Relaxed structures from a DFT study of B on Si's site next to Ga on Si's site in Si (Fd-3m)

They can include metastable forms, forms that only their symmetry keeps from distorting, and reference structures, such as a clean host or a free molecule. Many lattices were held, and may come from another functional. Learned potentials proposed many of the starting structures, and made any amorphous part.

A supercell with the defect (1 B, 1 Ga and 214 Si atoms), relaxed in r2SCAN:
216
Lattice="16.3327 0 0 0 0 16.3327 0 -16.3327 0" pbc="T T T"
Si 0.682 -15.655 0.678
Si 6.121 -15.653 0.674
Si 11.575 -15.656 0.676
Si 3.403 -12.93 0.68
Si 8.851 -12.934 0.678
Si 14.298 -12.937 0.676
Si 0.683 -10.213 0.675
Si 6.126 -10.208 0.679
Si 11.576 -10.211 0.677
Si 3.4 -7.485 0.683
Si 8.849 -7.486 0.678
Si 14.295 -7.48 0.67
Si 0.678 -4.761 0.677
Si 6.124 -4.763 0.682
Si 11.571 -4.762 0.676
Si 3.401 -2.04 0.678
Si 8.853 -2.04 0.674
Si 14.292 -2.041 0.676
Si 4.763 -14.292 2.042
Si 10.211 -14.294 2.043
Si 15.654 -14.294 2.045
Si 2.039 -11.565 2.041
Si 7.485 -11.569 2.042
Si 12.932 -11.573 2.043
Si 4.76 -8.844 2.045
Si 10.208 -8.848 2.041
Si 15.647 -8.847 2.042
Si 2.035 -6.119 2.046
Si 7.483 -6.124 2.044
Si 12.929 -6.124 2.038
Si 4.759 -3.399 2.046
Si 10.204 -3.401 2.037
Si 15.65 -3.4 2.042
Si 2.041 -0.68 2.045
Si 7.488 -0.681 2.039
Si 12.932 -0.681 2.043
Si 3.401 -15.651 3.405
Si 8.853 -15.655 3.408
Si 14.294 -15.658 3.407
Si 0.681 -12.925 3.399
Si 6.124 -12.93 3.403
Si 11.574 -12.936 3.406
Si 3.4 -10.205 3.406
Si 8.848 -10.209 3.402
Si 14.296 -10.219 3.411
Si 0.676 -7.48 3.409
Si 6.121 -7.483 3.405
Si 11.572 -7.487 3.402
Si 3.393 -4.755 3.41
Si 8.845 -4.762 3.403
Si 14.288 -4.761 3.402
Si 0.675 -2.038 3.406
Si 6.121 -2.037 3.404
Si 11.56 -2.041 3.395
Si 2.037 -14.281 4.757
Si 7.486 -14.292 4.764
Si 12.934 -14.297 4.774
Si 4.761 -11.567 4.766
Si 10.208 -11.571 4.766
Si 15.65 -11.586 4.782
Si 2.034 -8.842 4.771
Si 7.482 -8.845 4.767
Si 12.93 -8.848 4.766
Si 4.753 -6.118 4.771
Si 10.204 -6.124 4.764
Si 15.646 -6.108 4.779
Si 2.029 -3.39 4.784
Si 7.48 -3.399 4.767
Si 12.912 -3.398 4.753
Si 4.754 -0.682 4.773
Si 10.219 -0.68 4.778
Si 15.651 -0.68 4.78
Si 6.122 -15.651 6.126
Si 0.697 -15.644 6.122
Si 3.402 -12.931 6.125
Si 8.847 -12.932 6.126
Si 0.678 -10.212 6.131
Si 6.121 -10.205 6.127
Si 11.572 -10.212 6.127
Si 3.39 -7.474 6.135
Si 8.844 -7.485 6.126
Si 14.289 -7.484 6.13
Si 6.114 -4.755 6.132
Si 11.568 -4.766 6.124
Si 14.275 -2.056 6.116
Si 3.379 -2.019 6.147
Si 8.846 -2.042 6.127
Si 11.596 -15.663 6.152
Si 14.301 -12.966 6.155
Si 0.658 -4.729 6.154
Si 4.77 -14.282 7.49
Si 10.211 -14.295 7.486
Si 15.647 -14.347 7.535
Si 2.04 -11.573 7.489
Si 7.486 -11.566 7.489
Si 12.936 -11.576 7.487
Si 4.755 -8.841 7.491
Si 10.206 -8.849 7.489
Si 15.651 -8.845 7.489
Si 2.025 -6.1 7.5
Si 7.48 -6.119 7.49
Si 12.918 -6.13 7.493
Si 4.741 -3.389 7.497
Si 10.207 -3.401 7.486
Si 15.613 -3.356 7.525
Si 2.007 -0.658 7.521
Si 7.482 -0.679 7.487
Si 12.974 -0.676 7.532
Si 8.849 -15.655 8.847
Si 3.405 -15.643 8.831
Si 11.594 -12.957 8.842
Si 0.686 -12.949 8.844
Si 6.127 -12.926 8.846
Si 3.398 -10.211 8.849
Si 8.853 -10.215 8.845
Si 14.295 -10.213 8.848
Si 6.118 -7.481 8.849
Si 11.565 -7.491 8.848
Si 8.849 -4.762 8.848
Si 14.279 -4.759 8.835
Si 11.58 -2.047 8.843
Si 0.673 -7.479 8.852
Si 3.371 -4.729 8.867
Si 6.12 -2.038 8.851
Si 14.447 -15.815 8.982
Ga 0.544 -1.893 8.983
Si 1.994 -14.346 10.217
Si 7.483 -14.293 10.207
Si 12.97 -14.334 10.193
Si 4.747 -11.585 10.211
Si 10.223 -11.583 10.207
Si 15.66 -11.577 10.203
Si 2.038 -8.843 10.207
Si 7.486 -8.848 10.212
Si 12.936 -8.845 10.206
Si 4.748 -6.107 10.211
Si 10.224 -6.108 10.209
Si 15.65 -6.104 10.207
Si 2.003 -3.357 10.248
Si 7.484 -3.399 10.208
Si 12.976 -3.35 10.217
Si 4.748 -0.679 10.209
Si 10.213 -0.683 10.205
B 15.539 -0.58 10.323
Si 0.546 -15.814 11.415
Si 14.437 -1.894 11.423
Si 6.122 -15.657 11.567
Si 11.59 -15.662 11.56
Si 3.374 -12.964 11.562
Si 14.307 -12.954 11.556
Si 8.853 -12.937 11.563
Si 0.681 -10.211 11.566
Si 6.118 -10.217 11.566
Si 11.58 -10.215 11.562
Si 3.398 -7.482 11.569
Si 8.857 -7.481 11.564
Si 14.296 -7.479 11.563
Si 0.691 -4.761 11.58
Si 6.125 -4.762 11.57
Si 11.599 -4.733 11.56
Si 3.411 -2.056 11.585
Si 8.851 -2.042 11.568
Si 4.756 -14.294 12.927
Si 10.215 -14.296 12.926
Si 15.67 -14.333 12.893
Si 2.042 -11.574 12.926
Si 7.487 -11.572 12.929
Si 12.939 -11.579 12.923
Si 4.762 -8.846 12.929
Si 10.215 -8.848 12.927
Si 15.654 -8.844 12.924
Si 2.035 -6.129 12.942
Si 7.489 -6.125 12.929
Si 12.935 -6.115 12.923
Si 4.775 -3.399 12.946
Si 10.214 -3.402 12.927
Si 15.642 -3.351 12.883
Si 1.997 -0.673 12.887
Si 7.485 -0.681 12.929
Si 12.963 -0.697 12.898
Si 3.377 -15.658 14.264
Si 8.853 -15.656 14.286
Si 14.302 -15.661 14.271
Si 0.687 -12.955 14.268
Si 6.124 -12.935 14.287
Si 11.579 -12.937 14.283
Si 3.402 -10.21 14.288
Si 8.852 -10.211 14.286
Si 14.299 -10.214 14.282
Si 0.68 -7.49 14.296
Si 6.126 -7.487 14.288
Si 11.576 -7.483 14.283
Si 3.404 -4.766 14.292
Si 8.851 -4.763 14.288
Si 14.298 -4.733 14.26
Si 0.685 -2.045 14.278
Si 6.132 -2.042 14.3
Si 11.589 -2.041 14.271
Si 2.043 -14.293 15.65
Si 7.487 -14.293 15.649
Si 12.936 -14.296 15.648
Si 15.654 -11.581 15.639
Si 12.933 -8.848 15.646
Si 10.21 -6.125 15.649
Si 15.649 -6.107 15.635
Si 12.933 -3.401 15.646
Si 4.75 -0.677 15.64
Si 10.221 -0.682 15.641
Si 15.657 -0.683 15.648
Si 4.763 -11.569 15.651
Si 10.211 -11.571 15.651
Si 2.038 -8.848 15.654
Si 7.486 -8.847 15.652
Si 4.763 -6.125 15.656
Si 2.041 -3.4 15.651
Si 7.491 -3.403 15.656

A supercell with the defect (1 B, 1 Ga and 62 Si atoms), relaxed in r2SCAN:
64
Lattice="10.8884 0 0 0 0 10.8885 0 -10.8885 0" pbc="T T T"
Si 6 -10.364 0.536
Si 3.544 -1.899 0.539
Si 0.693 -10.217 0.672
Si 3.419 -7.497 0.665
Si 8.827 -7.509 0.676
Si 6.134 -4.765 0.689
Si 0.706 -4.746 0.671
Si 8.863 -2.054 0.7
Si 4.769 -8.874 2.017
Si 10.203 -8.848 2.043
Si 2.045 -6.124 2.038
Si 4.756 -3.354 2
Si 2.07 -0.689 2.014
Si 7.446 -0.674 2.012
Si 7.481 -6.127 2.051
Si 10.221 -3.401 2.057
Si 3.412 -10.217 3.391
Si 8.829 -10.21 3.39
Si 0.686 -7.49 3.398
Si 6.135 -7.501 3.39
Si 8.848 -4.765 3.405
Si 3.411 -4.746 3.377
Si 0.693 -2.033 3.388
Si 6.124 -2.045 3.397
Si 2.025 -3.398 4.749
Si 2.041 -8.849 4.77
Si 7.477 -8.839 4.767
Si 4.752 -6.119 4.768
Si 10.202 -6.123 4.771
Si 7.48 -3.394 4.776
Si 4.766 -0.68 4.774
Si 10.207 -0.68 4.763
Si 0.693 -10.213 6.142
Si 6.135 -10.204 6.128
Si 3.41 -7.509 6.146
Si 8.842 -7.482 6.13
Si 0.679 -4.764 6.124
Si 6.113 -4.742 6.142
Si 3.383 -2.055 6.109
Si 8.832 -2.026 6.138
Si 4.755 -8.888 7.531
Si 10.205 -8.84 7.494
Si 2.034 -6.126 7.492
Si 7.471 -6.109 7.501
Si 4.712 -3.362 7.514
Si 10.194 -3.394 7.491
Si 2.071 -0.676 7.525
Si 7.464 -0.66 7.508
Si 8.844 -10.203 8.837
Si 0.694 -7.502 8.836
Si 3.395 -4.764 8.839
Si 0.684 -2.046 8.847
Si 6.123 -7.497 8.85
Si 8.829 -4.742 8.858
Si 3.548 -10.365 8.97
Ga 6.019 -1.924 8.952
Si 2.068 -8.874 10.203
Si 7.442 -8.888 10.219
Si 4.77 -6.111 10.202
Si 10.204 -6.12 10.219
Si 2.082 -3.353 10.214
Si 10.198 -0.679 10.206
Si 7.457 -3.362 10.26
B 4.628 -0.553 10.344

A supercell with the defect (1 B, 1 Ga and 62 Si atoms), relaxed in HSE06:
64
Lattice="10.8884 0 0 0 0 10.8885 0 -10.8885 0" pbc="T T T"
Si 6.007 -10.337 0.563
Si 3.513 -1.909 0.57
Si 0.681 -10.211 0.682
Si 3.406 -7.489 0.677
Si 8.824 -7.504 0.683
Si 6.116 -4.775 0.708
Si 0.698 -4.745 0.68
Si 8.864 -2.04 0.713
Si 4.757 -8.867 2.023
Si 10.203 -8.846 2.044
Si 2.041 -6.121 2.042
Si 4.757 -3.354 2.011
Si 2.063 -0.676 2.021
Si 7.445 -0.679 2.019
Si 7.483 -6.127 2.053
Si 10.22 -3.4 2.057
Si 3.402 -10.211 3.403
Si 8.827 -10.209 3.392
Si 0.679 -7.487 3.406
Si 6.134 -7.502 3.39
Si 8.844 -4.761 3.41
Si 3.403 -4.744 3.385
Si 0.694 -2.037 3.387
Si 6.12 -2.043 3.408
Si 10.223 -0.677 4.748
Si 2.04 -8.847 4.771
Si 7.485 -8.835 4.761
Si 4.753 -6.132 4.754
Si 10.205 -6.121 4.768
Si 2.026 -3.398 4.751
Si 7.483 -3.394 4.773
Si 4.765 -0.679 4.77
Si 0.691 -10.211 6.145
Si 6.122 -10.185 6.117
Si 3.402 -7.503 6.149
Si 8.841 -7.477 6.131
Si 0.674 -4.76 6.128
Si 6.114 -4.761 6.127
Si 3.37 -2.039 6.108
Si 8.854 -2.025 6.117
Si 4.758 -8.876 7.529
Si 10.211 -8.836 7.487
Si 2.031 -6.126 7.489
Si 7.476 -6.114 7.496
Si 4.671 -3.415 7.471
Si 10.198 -3.394 7.488
Si 2.064 -0.681 7.527
Si 7.52 -0.606 7.451
Ga 6.245 -2.147 8.728
Si 8.855 -10.185 8.849
Si 0.695 -7.503 8.837
Si 6.12 -7.488 8.853
Si 3.377 -4.775 8.857
Si 8.846 -4.762 8.858
Si 0.674 -2.043 8.852
Si 3.519 -10.337 8.962
Si 2.062 -8.868 10.215
Si 7.443 -8.876 10.215
Si 4.766 -6.117 10.207
Si 10.219 -6.134 10.219
Si 2.072 -3.353 10.213
Si 10.201 -0.678 10.207
Si 7.503 -3.416 10.3
B 4.494 -0.416 10.476

A supercell with the defect (1 B, 1 Ga and 62 Si atoms), relaxed in PBEsol:
64
Lattice="10.8884 0 0 0 0 10.8885 0 -10.8885 0" pbc="T T T"
Si 5.985 -10.369 0.535
Si 3.557 -1.886 0.525
Si 0.697 -10.217 0.671
Si 3.422 -7.498 0.662
Si 8.827 -7.512 0.672
Si 6.142 -4.761 0.68
Si 0.711 -4.744 0.665
Si 8.86 -2.059 0.695
Si 4.776 -8.873 2.014
Si 10.202 -8.849 2.044
Si 2.045 -6.123 2.037
Si 4.754 -3.349 1.991
Si 2.075 -0.694 2.009
Si 7.441 -0.67 2.006
Si 7.48 -6.126 2.05
Si 10.223 -3.399 2.055
Si 3.414 -10.217 3.387
Si 8.826 -10.211 3.389
Si 0.688 -7.49 3.396
Si 6.133 -7.5 3.391
Si 8.851 -4.766 3.401
Si 3.415 -4.744 3.372
Si 0.693 -2.029 3.387
Si 6.126 -2.048 3.394
Si 2.025 -3.397 4.748
Si 2.04 -8.85 4.771
Si 7.471 -8.841 4.772
Si 4.752 -6.116 4.77
Si 10.201 -6.124 4.771
Si 7.48 -3.396 4.777
Si 4.765 -0.68 4.775
Si 10.202 -0.678 4.768
Si 0.695 -10.215 6.145
Si 6.138 -10.213 6.135
Si 3.413 -7.513 6.146
Si 8.842 -7.484 6.13
Si 0.682 -4.765 6.122
Si 6.111 -4.74 6.144
Si 3.388 -2.059 6.11
Si 8.828 -2.025 6.142
Si 4.747 -8.897 7.536
Si 10.202 -8.842 7.498
Si 2.035 -6.126 7.492
Si 7.469 -6.109 7.502
Si 10.193 -3.396 7.491
Si 4.734 -3.346 7.524
Si 2.077 -0.673 7.531
Si 7.445 -0.684 7.528
Si 8.839 -10.211 8.834
Si 0.693 -7.501 8.838
Si 6.124 -7.504 8.849
Si 3.405 -4.76 8.828
Si 0.687 -2.049 8.845
Si 8.826 -4.74 8.86
Si 3.55 -10.371 8.987
Ga 5.968 -1.881 9.004
Si 2.07 -8.874 10.197
Si 7.437 -8.896 10.226
Si 4.771 -6.108 10.2
Si 10.201 -6.116 10.218
Si 2.093 -3.348 10.215
Si 7.447 -3.347 10.239
Si 10.197 -0.679 10.208
B 4.658 -0.574 10.316

A supercell with the defect (1 B, 1 Ga and 62 Si atoms), relaxed in RPBE:
64
Lattice="10.8884 0 0 0 0 10.8885 0 -10.8885 0" pbc="T T T"
Si 5.992 -10.365 0.537
Si 3.549 -1.892 0.534
Si 0.695 -10.217 0.671
Si 3.421 -7.498 0.663
Si 8.826 -7.51 0.673
Si 6.138 -4.764 0.686
Si 0.709 -4.745 0.667
Si 8.863 -2.056 0.699
Si 4.774 -8.873 2.015
Si 10.203 -8.849 2.043
Si 2.045 -6.125 2.037
Si 4.754 -3.351 1.995
Si 2.072 -0.692 2.013
Si 7.444 -0.671 2.009
Si 7.481 -6.127 2.051
Si 10.223 -3.401 2.057
Si 3.413 -10.216 3.39
Si 8.828 -10.212 3.389
Si 0.687 -7.49 3.397
Si 6.134 -7.501 3.391
Si 8.85 -4.765 3.403
Si 3.414 -4.745 3.374
Si 0.693 -2.031 3.388
Si 6.125 -2.046 3.395
Si 2.026 -3.399 4.748
Si 2.041 -8.85 4.771
Si 7.475 -8.84 4.768
Si 4.753 -6.118 4.768
Si 10.202 -6.124 4.771
Si 7.48 -3.395 4.776
Si 4.766 -0.68 4.774
Si 10.205 -0.679 4.766
Si 0.694 -10.214 6.144
Si 6.137 -10.207 6.13
Si 3.412 -7.51 6.146
Si 8.842 -7.483 6.13
Si 0.681 -4.765 6.123
Si 6.112 -4.741 6.143
Si 3.385 -2.057 6.108
Si 8.831 -2.026 6.139
Si 4.751 -8.893 7.533
Si 10.204 -8.841 7.496
Si 2.035 -6.127 7.492
Si 7.47 -6.109 7.501
Si 4.72 -3.358 7.515
Si 10.194 -3.396 7.49
Si 2.074 -0.675 7.528
Si 7.458 -0.67 7.514
Si 8.842 -10.206 8.836
Si 0.694 -7.502 8.837
Si 6.124 -7.5 8.849
Si 3.399 -4.762 8.834
Si 0.685 -2.047 8.846
Si 8.828 -4.742 8.859
Si 3.547 -10.367 8.977
Ga 5.986 -1.895 8.986
Si 2.069 -8.874 10.198
Si 7.439 -8.892 10.223
Si 4.771 -6.109 10.201
Si 10.203 -6.119 10.218
Si 2.087 -3.35 10.216
Si 10.198 -0.679 10.207
Si 7.457 -3.358 10.253
B 4.637 -0.559 10.334
